Relaxed structures: P63/mmc C(0001) on P63/mmc CuS(0001)

7 cells of C(0001) on 3 of CuS(0001), with [5-4-10] along [1-100]; the film is strained by +0.1% and +0.1% in the plane and +0.3% along its normal. The learned potential PET-MAD placed the film on the substrate, for up to three pairs of terminations. DFT then relaxed up to 6 Å on each side of the interface, with the rest of the substrate held and the rest of the film rigid, and the same atoms of each slab alone.

The interface (C56Cu18S18), relaxed in r2SCAN+rVV10:
92
Lattice="0 6.5038 0 -5.6325 -3.2519 0 0 0 40.32" pbc="T T F"
S -1.883 1.079 6.68
Cu -3.761 2.163 6.665
Cu -0.006 2.163 6.665
S -3.761 4.331 6.68
S -0.006 4.331 6.68
Cu -1.883 5.415 6.665
Cu -5.629 1.081 8.956
Cu -1.874 1.081 8.956
Cu -3.752 4.333 8.956
S -3.753 -0.004 9.696
S -5.631 3.248 9.696
S -1.876 3.248 9.696
S -3.755 0 11.793
S 0 0 11.793
S -1.877 3.252 11.793
Cu -1.877 -1.084 12.488
Cu -3.755 2.168 12.488
Cu 0 2.168 12.488
Cu -3.755 -2.168 14.811
S -1.877 -1.084 14.811
Cu -1.877 1.084 14.811
S -3.755 2.168 14.811
S 0 2.168 14.811
Cu 0 4.336 14.811
Cu -5.617 -1.105 17.109
Cu -3.723 2.144 17.11
Cu -1.858 5.391 17.11
S -3.73 -0.028 17.823
S -5.602 3.223 17.814
S -1.849 3.228 17.845
S -3.738 -0.021 19.969
S -5.611 3.237 19.955
S -1.855 3.236 20
Cu -5.606 1.073 20.293
Cu -1.859 1.06 20.254
Cu -3.736 4.318 20.299
C -5.304 1.58 23.248
C -3.427 -1.671 23.255
C -3.696 -0.277 23.26
C -5.037 0.184 23.256
C -1.282 0.187 23.257
C -2.625 0.652 23.261
C -0.21 1.116 23.261
C -2.893 2.046 23.263
C -4.232 2.51 23.254
C -0.478 2.509 23.267
C -1.819 2.973 23.269
C -4.501 3.904 23.252
C -2.086 4.367 23.262
C -1.015 5.296 23.255
C -3.45 -1.751 26.588
C -4.79 -1.285 26.587
C -2.377 -0.821 26.587
C -5.06 0.108 26.589
C -2.646 0.572 26.589
C -3.986 1.038 26.587
C -0.232 1.037 26.588
C -1.573 1.502 26.588
C -4.254 2.431 26.589
C -5.595 2.895 26.587
C -1.842 2.896 26.59
C -3.182 3.36 26.588
C -0.768 3.825 26.588
C -1.037 5.218 26.588
C -3.354 -1.739 29.925
C -3.622 -0.345 29.925
C -4.963 0.119 29.925
C -1.208 0.119 29.925
C -2.549 0.584 29.925
C -0.136 1.048 29.925
C -5.231 1.513 29.925
C -2.818 1.978 29.925
C -4.159 2.442 29.925
C -0.404 2.442 29.925
C -1.745 2.907 29.925
C -4.427 3.836 29.925
C -2.013 4.3 29.925
C -0.94 5.23 29.925
C -3.341 -1.735 33.43
C -4.682 -1.27 33.43
C -2.268 -0.806 33.43
C -4.95 0.123 33.43
C -2.536 0.588 33.43
C -3.877 1.052 33.43
C -0.122 1.052 33.43
C -1.464 1.517 33.43
C -4.146 2.446 33.43
C -5.487 2.911 33.43
C -1.732 2.911 33.43
C -3.073 3.375 33.43
C -0.659 3.84 33.43
C -0.927 5.233 33.43

The strained slab of P63/mmc C(0001) alone (C56), relaxed in r2SCAN+rVV10:
56
Lattice="0 6.5038 0 -5.6325 -3.2519 0 0 0 24" pbc="T T F"
C -3.438 -1.741 6.811
C -3.707 -0.348 6.811
C -5.047 0.118 6.811
C -1.293 0.116 6.811
C -2.633 0.582 6.811
C -0.219 1.047 6.811
C -5.317 1.51 6.812
C -2.902 1.975 6.812
C -4.242 2.44 6.81
C -0.489 2.439 6.811
C -1.828 2.906 6.811
C -4.512 3.833 6.812
C -2.098 4.298 6.811
C -1.024 5.228 6.811
C -3.418 -1.741 10.272
C -4.758 -1.275 10.272
C -2.345 -0.81 10.27
C -5.027 0.118 10.27
C -2.614 0.583 10.271
C -3.954 1.048 10.272
C -0.199 1.047 10.271
C -1.539 1.512 10.271
C -4.224 2.44 10.271
C -5.563 2.906 10.271
C -1.809 2.904 10.271
C -3.149 3.37 10.271
C -0.735 3.835 10.271
C -1.005 5.228 10.272
C -3.383 -1.733 13.733
C -3.651 -0.34 13.733
C -4.992 0.125 13.733
C -1.237 0.125 13.733
C -2.579 0.589 13.733
C -0.165 1.054 13.733
C -5.261 1.519 13.733
C -2.847 1.983 13.733
C -4.188 2.448 13.733
C -0.433 2.448 13.733
C -1.774 2.912 13.733
C -4.456 3.841 13.733
C -2.042 4.306 13.733
C -0.969 5.235 13.733
C -3.37 -1.73 17.238
C -4.711 -1.265 17.238
C -2.297 -0.8 17.238
C -4.979 0.129 17.238
C -2.566 0.593 17.238
C -3.907 1.058 17.238
C -0.152 1.058 17.238
C -1.493 1.522 17.238
C -4.175 2.451 17.238
C -5.516 2.916 17.238
C -1.761 2.916 17.238
C -3.102 3.381 17.238
C -0.688 3.845 17.238
C -0.956 5.239 17.238

The interface (C56Cu18S18), relaxed in r2SCAN+rVV10:
92
Lattice="0 6.5038 0 -5.6325 -3.2519 0 0 0 40.32" pbc="T T F"
Cu -1.903 -1.096 6.517
Cu -3.78 2.156 6.517
Cu -0.025 2.156 6.517
S -3.779 -0.013 6.715
S -0.024 -0.014 6.715
S -1.901 3.238 6.715
S -3.778 0.001 8.902
S -0.023 0.001 8.902
S -1.9 3.253 8.902
Cu -3.779 -2.167 9.589
Cu -1.902 1.084 9.589
Cu -0.024 4.336 9.589
S -3.755 -2.168 11.897
Cu -1.877 -1.084 11.897
S -1.877 1.084 11.897
Cu -3.755 2.168 11.897
Cu 0 2.168 11.897
S 0 4.336 11.897
Cu -3.755 -2.168 14.22
Cu -1.877 1.084 14.22
Cu 0 4.336 14.22
S -3.755 0 14.915
S 0 0 14.915
S -1.877 3.252 14.915
S -3.757 0.001 17.01
S -0.002 0 17.01
S -1.879 3.253 17.01
Cu -1.882 -1.082 17.775
Cu -3.759 2.17 17.777
Cu -0.004 2.17 17.774
S -5.625 -1.088 20.046
Cu -5.624 1.081 20.025
Cu -1.87 1.078 20.004
Cu -3.75 4.332 20.013
S -1.87 5.413 20.046
S -3.746 2.163 20.051
C -4.91 -2.4 23.459
C -3.836 -1.471 23.454
C -4.104 -0.077 23.452
C -5.445 0.388 23.454
C -1.691 0.387 23.462
C -3.032 0.853 23.458
C -0.618 1.316 23.461
C -3.301 2.247 23.462
C -4.642 2.711 23.464
C -0.886 2.71 23.458
C -2.227 3.175 23.462
C -2.495 4.568 23.46
C -0.083 5.034 23.461
C -1.423 5.498 23.467
C -3.827 -1.444 26.806
C -5.167 -0.979 26.806
C -2.753 -0.514 26.806
C -0.34 -0.05 26.806
C -5.436 0.414 26.806
C -3.022 0.879 26.806
C -4.362 1.344 26.806
C -0.608 1.343 26.806
C -1.949 1.809 26.806
C -4.632 2.737 26.806
C -2.217 3.202 26.806
C -3.558 3.667 26.806
C -1.144 4.131 26.806
C -1.413 5.524 26.806
C -4.837 -2.387 30.156
C -3.764 -1.458 30.156
C -4.032 -0.064 30.156
C -5.373 0.4 30.156
C -1.618 0.4 30.156
C -2.959 0.865 30.156
C -0.545 1.33 30.156
C -3.227 2.259 30.156
C -4.569 2.723 30.156
C -0.814 2.723 30.156
C -2.155 3.188 30.156
C -2.423 4.582 30.156
C -0.009 5.046 30.156
C -1.35 5.511 30.156
C -3.751 -1.454 33.661
C -5.092 -0.989 33.661
C -2.678 -0.525 33.661
C -0.264 -0.06 33.661
C -5.36 0.404 33.661
C -2.946 0.869 33.661
C -4.287 1.334 33.661
C -0.532 1.333 33.661
C -1.873 1.798 33.661
C -4.556 2.727 33.661
C -2.142 3.192 33.661
C -3.483 3.656 33.661
C -1.069 4.121 33.661
C -1.337 5.514 33.661
